Relaxed crystal structures

Au5Ge2As3 (I4/mmm), relaxed in r2SCAN+rVV10:
{"group": "I4/mmm", "cell": {"a": 3.735, "c": 27.44}, "sites": [["Au", "2a", 0, 0, 0], ["Au", "4e", 0, 0, 0.1015], ["Au", "4e", 0, 0, 0.2039], ["Ge", "4e", 0, 0, 0.304], ["As", "2b", 0, 0, 0.5], ["As", "4e", 0, 0, 0.3994]]}

AuGeAs (R3m), no spin, relaxed in r2SCAN+rVV10:
{"group": "R3m", "cell": {"a": 3.71, "c": 17.925}, "sites": [["Au", "3a", 0, 0, 0], ["Ge", "3a", 0, 0, 0.1338], ["As", "3a", 0, 0, 0.8639]]}

AuGeAs (Cc), no spin, relaxed in r2SCAN+rVV10:
{"group": "Cc", "cell": {"a": 7.363, "b": 6.28, "c": 6.304, "beta": 118.81}, "sites": [["Au", "4a", 0.25, 0.2481, 0], ["Ge", "4a", 0.1862, 0.8826, 0.8296], ["As", "4a", 0.3075, 0.6231, 0.1602]]}

Au5Ge2As3 (P1), relaxed in r2SCAN+rVV10:
{"group": "P1", "cell": {"a": 6.299, "b": 6.28, "c": 20.713, "alpha": 89.56, "beta": 89.06, "gamma": 90.12}, "sites": [["Au", "1a", 0, 0.25, 0], ["Au", "1a", 0.503, 0.7438, 0.0009], ["As", "1a", 0.8754, 0.8787, 0.9787], ["As", "1a", 0.3692, 0.1115, 0.9795], ["As", "1a", 0.1265, 0.6226, 0.0225], ["As", "1a", 0.6248, 0.3685, 0.0206], ["Au", "1a", 0.697, 0.7389, 0.1577], ["Au", "1a", 0.1974, 0.2415, 0.1579], ["Ge", "1a", 0.5653, 0.3715, 0.1392], ["Ge", "1a", 0.0649, 0.6093, 0.1406], ["As", "1a", 0.8248, 0.1121, 0.1773], ["As", "1a", 0.3252, 0.868, 0.1773], ["Au", "1a", 0.4089, 0.2368, 0.3147], ["Au", "1a", 0.9089, 0.7395, 0.3147], ["Ge", "1a", 0.2759, 0.8716, 0.2956], ["Ge", "1a", 0.7754, 0.1054, 0.2956], ["As", "1a", 0.5357, 0.6109, 0.3325], ["As", "1a", 0.036, 0.3646, 0.3326], ["Au", "1a", 0.1191, 0.7349, 0.4704], ["Au", "1a", 0.6182, 0.2384, 0.4707], ["Ge", "1a", 0.9853, 0.3696, 0.4508], ["Ge", "1a", 0.4854, 0.604, 0.4507], ["As", "1a", 0.2448, 0.1097, 0.4891], ["As", "1a", 0.746, 0.8634, 0.4876], ["Au", "1a", 0.8313, 0.2193, 0.6281], ["Au", "1a", 0.3287, 0.729, 0.6247], ["Ge", "1a", 0.6966, 0.8561, 0.6063], ["Ge", "1a", 0.1995, 0.0963, 0.6081], ["As", "1a", 0.9572, 0.5934, 0.6402], ["As", "1a", 0.4617, 0.3597, 0.6403], ["Au", "1a", 0.889, 0.583, 0.758], ["Au", "1a", 0.2845, 0.7931, 0.7617], ["Au", "1a", 0.68, -0.0189, 0.7546], ["Au", "1a", 0.0731, 0.1729, 0.7561], ["Au", "1a", 0.4684, 0.3805, 0.7588], ["Au", "1a", 0.3864, 0.0785, 0.8613], ["Au", "1a", 0.7828, 0.2859, 0.8619], ["Au", "1a", 0.1733, 0.4776, 0.865], ["Au", "1a", 0.5691, 0.6646, 0.861], ["Au", "1a", 0.9658, 0.8761, 0.8619]]}

Au5Ge2As3 (P-1), relaxed in r2SCAN+rVV10:
{"group": "P-1", "cell": {"a": 6.312, "b": 6.297, "c": 41.169, "alpha": 91.96, "beta": 89.88, "gamma": 90.05}, "sites": [["Au", "2i", 0.1543, 0.9588, 0.026], ["Au", "2i", 0.5508, 0.1604, 0.0267], ["Au", "2i", 0.9505, 0.357, 0.0259], ["Au", "2i", 0.351, 0.5558, 0.0262], ["Au", "2i", 0.7519, 0.7592, 0.0257], ["Au", "2i", 0.6654, 0.4757, 0.0776], ["Au", "2i", 0.0632, 0.6798, 0.0787], ["Au", "2i", 0.4542, 0.8715, 0.0788], ["Au", "2i", 0.847, 0.0637, 0.0782], ["Au", "2i", 0.2524, 0.2687, 0.0781], ["Au", "2i", 0.2946, 0.6741, 0.1479], ["Au", "2i", 0.7972, 0.1706, 0.1488], ["As", "2i", 0.1689, 0.299, 0.1368], ["As", "2i", 0.6623, 0.5353, 0.1371], ["As", "2i", 0.4223, 0.0503, 0.1596], ["As", "2i", 0.9212, 0.7978, 0.1584], ["Au", "2i", 1.001, 0.1855, 0.2277], ["Au", "2i", 0.5015, 0.689, 0.2277], ["Ge", "2i", 0.8677, 0.817, 0.2181], ["Ge", "2i", 0.3677, 0.0535, 0.2189], ["As", "2i", 0.1295, 0.5618, 0.2369], ["As", "2i", 0.6299, 0.3176, 0.2371], ["Au", "2i", 0.7194, 0.7055, 0.3062], ["Au", "2i", 0.2194, 0.2096, 0.3063], ["Ge", "2i", 0.5852, 0.3385, 0.2965], ["Ge", "2i", 0.0846, 0.5718, 0.2963], ["As", "2i", 0.8469, 0.0821, 0.3149], ["As", "2i", 0.3467, 0.8366, 0.3149], ["Au", "2i", 0.4363, 0.2218, 0.3844], ["Au", "2i", 0.9363, 0.7267, 0.3844], ["Ge", "2i", 0.3018, 0.855, 0.3742], ["Ge", "2i", 0.8018, 0.0889, 0.3743], ["As", "2i", 0.5635, 0.5992, 0.3929], ["As", "2i", 0.0637, 0.3533, 0.3929], ["Au", "2i", 0.1497, 0.739, 0.4626], ["Au", "2i", 0.6496, 0.2444, 0.4626], ["Ge", "2i", 0.0142, 0.3736, 0.4521], ["Ge", "2i", 0.514, 0.605, 0.4521], ["As", "2i", 0.2763, 0.1167, 0.4706], ["As", "2i", 0.7764, 0.8704, 0.4706]]}

Au5Ge2As3 (Pnma), relaxed in r2SCAN+rVV10:
{"group": "Pnma", "cell": {"a": 6.431, "b": 20.952, "c": 6.017}, "sites": [["Au", "4c", 0.2112, 0.25, 0.2294], ["Au", "8d", -0.0214, 0.0508, 0.3451], ["Au", "8d", 0.0607, 0.8601, 0.2485], ["As", "4c", -0.0116, 0.25, 0.5707], ["Ge", "8d", 0.3369, 0.0349, 0.5747], ["As", "8d", 0.3162, 0.8619, 0.5872]]}

Pt5Ge2As3 (Pnma), no spin, relaxed in r2SCAN+rVV10:
{"group": "Pnma", "cell": {"a": 5.411, "b": 19.661, "c": 6.534}, "sites": [["Pt", "4c", 0.0246, 0.25, 0.2993], ["Pt", "8d", 0.0052, 0.048, 0.2158], ["Pt", "8d", 0.002, 0.8599, 0.2139], ["As", "4c", 0.3483, 0.25, 0.5602], ["Ge", "8d", 0.2084, 0.0473, 0.5855], ["As", "8d", 0.195, 0.8529, 0.5727]]}

Au5Ge2As3 (P-1), relaxed in r2SCAN+rVV10:
{"group": "P-1", "cell": {"a": 4.892, "b": 4.848, "c": 70.003, "alpha": 89.97, "beta": 89.58, "gamma": 80.79}, "sites": [["Au", "1a", 0, 0, 0], ["Au", "2i", 0.4554, 0.2605, 0.0105], ["Au", "2i", 0.9112, 0.5224, 0.021], ["Au", "2i", 0.3694, 0.78, 0.0313], ["Au", "2i", 0.8249, 0.0417, 0.0418], ["Au", "2i", 0.2806, 0.2988, 0.0522], ["Au", "2i", 0.7354, 0.5605, 0.0633], ["Au", "2i", 0.19, 0.8158, 0.0731], ["Au", "2i", 0.644, 0.0803, 0.0836], ["Au", "2i", 0.0883, 0.3512, 0.0942], ["Au", "2i", 0.5652, 0.6152, 0.1056], ["As", "2i", 0.2438, 1.0153, 0.1206], ["As", "2i", 0.5829, 0.282, 0.1339], ["Au", "2i", 0.9292, 0.8977, 0.1479], ["As", "2i", 0.2905, 0.5088, 0.1601], ["As", "2i", 0.5929, 0.8118, 0.1738], ["Au", "2i", 0.2044, 0.1749, 0.1864], ["Ge", "2i", 0.8264, 0.5297, 0.1999], ["As", "2i", 0.1225, 0.8491, 0.2128], ["Au", "2i", 0.4894, 0.4672, 0.2255], ["Ge", "2i", 0.8454, 0.0957, 0.2389], ["As", "2i", 0.1598, 0.3961, 0.2521], ["Au", "2i", 0.7743, 0.7609, 0.2647], ["Ge", "2i", 0.4006, 0.1179, 0.278], ["As", "2i", 0.701, 0.432, 0.2913], ["Au", "2i", 0.0668, 0.0498, 0.3039], ["Ge", "2i", 0.4239, 0.6782, 0.3172], ["As", "2i", 0.7368, 0.9795, 0.3305], ["Au", "2i", 0.3517, 0.3445, 0.343], ["Ge", "2i", 0.9777, 0.7015, 0.3563], ["As", "2i", 0.2789, 1.0147, 0.3696], ["Au", "2i", 0.6444, 0.6327, 0.3822], ["Ge", "2i", 1.0015, 0.261, 0.3955], ["As", "2i", 0.3133, 0.563, 0.4088], ["Au", "2i", 0.9279, 0.9278, 0.4213], ["Ge", "2i", 0.5543, 0.2847, 0.4347], ["As", "2i", 0.8553, 0.5989, 0.4479], ["Au", "2i", 0.2204, 0.2182, 0.4607], ["Ge", "2i", 0.5712, 0.837, 0.4737], ["As", "2i", 0.8819, 0.1421, 0.4871], ["Au", "1h", 0.5, 0.5, 0.5]]}

Au5Ge2As3 (P1), relaxed in r2SCAN+rVV10:
{"group": "P1", "cell": {"a": 4.578, "b": 4.852, "c": 9.302, "alpha": 92.5, "beta": 82.37, "gamma": 84.44}, "sites": [["Au", "1a", 0, 0, 0], ["As", "1a", 0.5249, 0.3799, 0.0426], ["Ge", "1a", 0.8262, 0.6793, 0.1782], ["Au", "1a", 0.1487, 0.3162, 0.2724], ["As", "1a", 0.4844, -0.0473, 0.3681], ["Ge", "1a", 0.7575, 0.2861, 0.4865], ["Au", "1a", 0.3601, 0.6631, 0.5747], ["As", "1a", 0.9503, 0.0201, 0.6839], ["Au", "1a", 0.2268, 0.356, 0.8056], ["Au", "1a", 0.5849, 0.763, 0.8499]]}

Au5Ge2As3 (Cm), relaxed in r2SCAN+rVV10:
{"group": "Cm", "cell": {"a": 11.515, "b": 3.619, "c": 10.502, "beta": 114.53}, "sites": [["Au", "2a", 0, -0.5, 0], ["Au", "2a", -0.0592, 0, 0.432], ["Au", "2a", 0.2535, 0, 0.2693], ["Au", "2a", 0.9962, 0, 0.7959], ["Au", "2a", 0.49, -0.5, 0.1942], ["Ge", "2a", 0.5179, 0, 0.6283], ["Ge", "2a", 0.246, -0.5, 0.0743], ["As", "2a", 0.1801, 0, 0.4745], ["As", "2a", 0.7473, 0, 0.6535], ["As", "2a", 0.7458, -0.5, 0.9136]]}

Au5Ge2As3 (P-1), no spin, relaxed in r2SCAN+rVV10:
{"group": "P-1", "cell": {"a": 4.867, "b": 4.847, "c": 35.475, "alpha": 86.13, "beta": 92.07, "gamma": 80.89}, "sites": [["Au", "1a", 0, 0, 0], ["Au", "2i", 0.4616, 0.2446, 0.0222], ["Au", "2i", 0.9242, 0.4893, 0.0416], ["Au", "2i", 0.388, 0.7409, 0.0619], ["Au", "2i", 0.8433, 0.0003, 0.0829], ["Au", "2i", 0.3428, 0.2655, 0.1075], ["As", "2i", 0.0212, 0.6475, 0.1359], ["As", "2i", 0.3567, 0.9112, 0.1627], ["Au", "2i", 0.7269, 0.5146, 0.1894], ["Ge", "2i", 0.095, 0.1221, 0.2145], ["As", "2i", 0.4177, 0.4091, 0.2411], ["Au", "2i", 0.0457, 0.7617, 0.2662], ["Ge", "2i", 0.6827, 0.1053, 0.2924], ["As", "2i", 0.9957, 0.4028, 0.319], ["Au", "2i", 0.3699, 1.0063, 0.3438], ["Ge", "2i", 0.7377, 0.6196, 0.3703], ["As", "2i", 0.0616, 0.9081, 0.3966], ["Au", "2i", 0.6894, 0.2591, 0.4221], ["Ge", "2i", 0.3159, 0.5963, 0.4476], ["As", "2i", 0.6312, 0.8934, 0.4744], ["Au", "1g", 0, 0.5, 0.5]]}

Au5Ge2As3 (P21), relaxed in r2SCAN+rVV10:
{"group": "P2_1", "cell": {"a": 6.299, "b": 6.237, "c": 20.958, "beta": 93.09}, "sites": [["Au", "2a", 0.0049, 0.0008, 0.3451], ["Au", "2a", 0.0172, 0.0837, 0.9343], ["Au", "2a", 0.1585, 0.1617, 0.0565], ["Au", "2a", 0.241, 0.5058, 0.8116], ["Au", "2a", 0.2454, 0.4634, 0.9597], ["Au", "2a", 0.2484, 1.0014, 0.5002], ["Au", "2a", 0.2584, 0.5122, 0.1888], ["Au", "2a", 0.3774, 0.774, 0.0709], ["Au", "2a", 0.4124, 0.8801, 0.9478], ["Au", "2a", 0.493, 1, 0.6552], ["Ge", "2a", 0.1125, 0.3696, 0.4812], ["Ge", "2a", 0.1316, 0.1323, 0.6725], ["Ge", "2a", 0.3564, 0.6321, 0.6354], ["Ge", "2a", 0.3955, 0.8821, 0.2084], ["As", "2a", 0.1111, 0.1335, 0.7907], ["As", "2a", 0.1272, 0.1379, 0.1721], ["As", "2a", 0.1386, 0.3741, 0.3644], ["As", "2a", 0.3792, 0.8746, 0.8309], ["As", "2a", 0.3743, 0.8747, 0.3258], ["As", "2a", 0.3824, 0.6274, 0.5188]]}
